Relaxed crystal structures

Er2Co2Sn (Immm), relaxed in r2SCAN:
{"group": "Immm", "cell": {"a": 4.214, "b": 5.521, "c": 8.329}, "sites": [["Er", "4j", 0.5, 0, 0.2964], ["Co", "4h", 0, 0.2008, 0.5], ["Sn", "2a", 0, 0, 0]]}

Li7Mg6 (R-3m), relaxed in r2SCAN:
{"group": "R-3m", "cell": {"a": 5.49, "c": 30.233}, "sites": [["Li", "3a", 0, 0, 0], ["Li", "18h", 0.1635, 0.8365, 0.7433], ["Mg", "6c", 0, 0, 0.1656], ["Mg", "6c", 0, 0, 0.3493], ["Mg", "6c", 0, 0, 0.4523]]}

Li7Mg6 (R-3m), relaxed in r2SCAN:
{"group": "R-3m", "cell": {"a": 4.865, "c": 38.523}, "sites": [["Li", "3a", 0, 0, 0], ["Mg", "6c", 0, 0, 0.0775], ["Li", "6c", 0, 0, 0.1562], ["Li", "6c", 0, 0, 0.2313], ["Mg", "6c", 0, 0, 0.3075], ["Li", "6c", 0, 0, 0.3841], ["Mg", "6c", 0, 0, 0.46]]}

Er2Ni3In5 (Cmc21), relaxed in r2SCAN:
{"group": "Cmc2_1", "cell": {"a": 4.315, "b": 25.716, "c": 6.998}, "sites": [["Er", "4a", 0, 0.024, 0], ["Er", "4a", 0, 0.3262, 0.079], ["Ni", "4a", 0, 0.1097, 0.7532], ["Ni", "4a", 0, 0.272, 0.5858], ["Ni", "4a", 0, 0.455, 0.7792], ["In", "4a", 0, 0.0957, 0.3755], ["In", "4a", 0, 0.2062, 0.8766], ["In", "4a", 0, 0.2102, 0.2878], ["In", "4a", 0, 0.3754, 0.529], ["In", "4a", 0, 0.4479, 0.1703]]}

Er2Cu3In5 (Cmc21), relaxed in r2SCAN:
{"group": "Cmc2_1", "cell": {"a": 4.348, "b": 25.856, "c": 7.208}, "sites": [["Er", "4a", 0, 0.0225, 0], ["Er", "4a", 0, 0.3252, 0.0522], ["Cu", "4a", 0, 0.1092, 0.7471], ["Cu", "4a", 0, 0.2731, 0.5553], ["Cu", "4a", 0, 0.4552, 0.7773], ["In", "4a", 0, 0.0968, 0.3699], ["In", "4a", 0, 0.2063, 0.8488], ["In", "4a", 0, 0.2085, 0.2596], ["In", "4a", 0, 0.379, 0.5126], ["In", "4a", 0, 0.4476, 0.1656]]}
